Relaxed structures from a DFT study of cyclo[C(CH2)CCHCHCH] adsorbed on Si-terminated ZrSi2(021) (axes c < a < b)

They can include metastable forms and reference structures, such as a clean host or a free molecule. Learned potentials proposed many of the starting structures, and made any amorphous part.

A slab (C6H5Si36Zr18), relaxed in rev-vdW-DF2 with the first 30 atoms held:
65
Lattice="9.9472 0 0 -3.7619 9.2084 0 0 0 25" pbc="T T F"
Si 2.498 0.55 6
Si 4.559 3.619 6
Si 6.621 6.689 6
Si 7.399 1.712 6.352
Si -0.487 4.781 6.352
Si 1.575 7.851 6.352
Zr 9.669 0.187 7.045
Zr 1.783 3.256 7.045
Zr 3.845 6.326 7.045
Zr 4.782 1.242 7.301
Zr 6.844 4.311 7.301
Zr -1.041 7.381 7.301
Si -0.833 2.787 7.994
Si 1.229 5.856 7.994
Si 3.291 8.926 7.994
Si 2.007 0.879 8.345
Si 4.068 3.949 8.345
Si 6.13 7.018 8.345
Si 5.917 2.707 9.291
Si -1.969 5.777 9.291
Si 0.093 8.846 9.291
Si 8.756 0.8 9.642
Si 0.871 3.869 9.642
Si 2.932 6.939 9.642
Zr 3.141 2.345 10.335
Zr 5.202 5.414 10.335
Zr -2.683 8.484 10.335
Zr 6.14 0.33 10.591
Zr 8.202 3.4 10.591
Zr 0.316 6.469 10.591
Si 0.51 1.889 11.283
Si 2.558 4.949 11.259
Si 4.64 8.052 11.283
Si 5.438 3.014 11.623
Si -2.432 6.103 11.627
Si -0.404 9.185 11.65
Si 7.254 1.772 12.605
Si -0.604 4.879 12.581
Si 1.438 7.965 12.603
Si 4.323 6.021 12.877
Si 2.27 2.918 13.045
Si -3.554 9.063 13.067
Zr 6.68 4.418 13.545
Zr 4.589 1.379 13.629
Zr -1.234 7.527 13.62
Zr 1.703 5.571 13.845
Zr -0.376 2.488 13.867
Zr 3.746 8.545 14.066
Si 4.045 4.109 14.378
Si 6.065 6.942 14.418
Si 1.843 0.994 14.574
Si 7.017 1.98 14.93
Si -0.845 5.027 14.921
Si 1.132 8.121 14.929
C 4.856 7.235 15.798
H 2.209 4.966 16.03
C 3.342 4.987 15.969
C 3.806 6.375 16.345
H 9.285 0.061 16.457
C 4.777 8.478 16.51
H 3.571 4.266 16.778
C 3.199 7.084 17.406
C 3.763 8.36 17.497
H 2.365 6.71 18
H 3.48 9.135 18.208

A slab (C6H5Si36Zr18), relaxed in rev-vdW-DF2 with the first 30 atoms held:
65
Lattice="9.9472 0 0 -3.7619 9.2084 0 0 0 25" pbc="T T F"
Si 2.498 0.55 6
Si 4.559 3.619 6
Si 6.621 6.689 6
Si 7.399 1.712 6.352
Si -0.487 4.781 6.352
Si 1.575 7.851 6.352
Zr 9.669 0.187 7.045
Zr 1.783 3.256 7.045
Zr 3.845 6.326 7.045
Zr 4.782 1.242 7.301
Zr 6.844 4.311 7.301
Zr -1.041 7.381 7.301
Si -0.833 2.787 7.994
Si 1.229 5.856 7.994
Si 3.291 8.926 7.994
Si 2.007 0.879 8.345
Si 4.068 3.949 8.345
Si 6.13 7.018 8.345
Si 5.917 2.707 9.291
Si -1.969 5.777 9.291
Si 0.093 8.846 9.291
Si 8.756 0.8 9.642
Si 0.871 3.869 9.642
Si 2.932 6.939 9.642
Zr 3.141 2.345 10.335
Zr 5.202 5.414 10.335
Zr -2.683 8.484 10.335
Zr 6.14 0.33 10.591
Zr 8.202 3.4 10.591
Zr 0.316 6.469 10.591
Si 0.497 1.878 11.258
Si 2.58 4.98 11.264
Si 4.637 8.03 11.285
Si 5.456 3.019 11.616
Si -2.453 6.118 11.638
Si -0.375 9.139 11.622
Si 7.287 1.794 12.567
Si -0.583 4.909 12.601
Si 1.439 7.848 12.62
Si 2.27 2.976 12.917
Si 4.316 5.994 13.06
Si -3.553 9.073 13.055
Zr 4.626 1.315 13.537
Zr 6.654 4.458 13.569
Zr -1.233 7.516 13.64
Zr -0.378 2.504 13.81
Zr 3.745 8.624 13.867
Si 1.983 1.085 14.406
Si 4.126 3.829 14.366
Zr 1.685 5.394 14.469
Si 5.972 7.138 14.548
Si 7.029 1.97 14.906
Si -1.004 5.051 14.894
Si 1.198 8.112 14.936
C 3.146 4.137 15.904
C 1.346 2.122 15.972
H 0.221 2.155 16.07
C 1.861 3.529 16.198
H 3.963 6.163 16.413
C 3.138 5.455 16.473
H 1.603 1.481 16.835
C 1.108 4.507 16.914
C 1.88 5.681 17.075
H 0.118 4.344 17.335
H 1.563 6.577 17.603
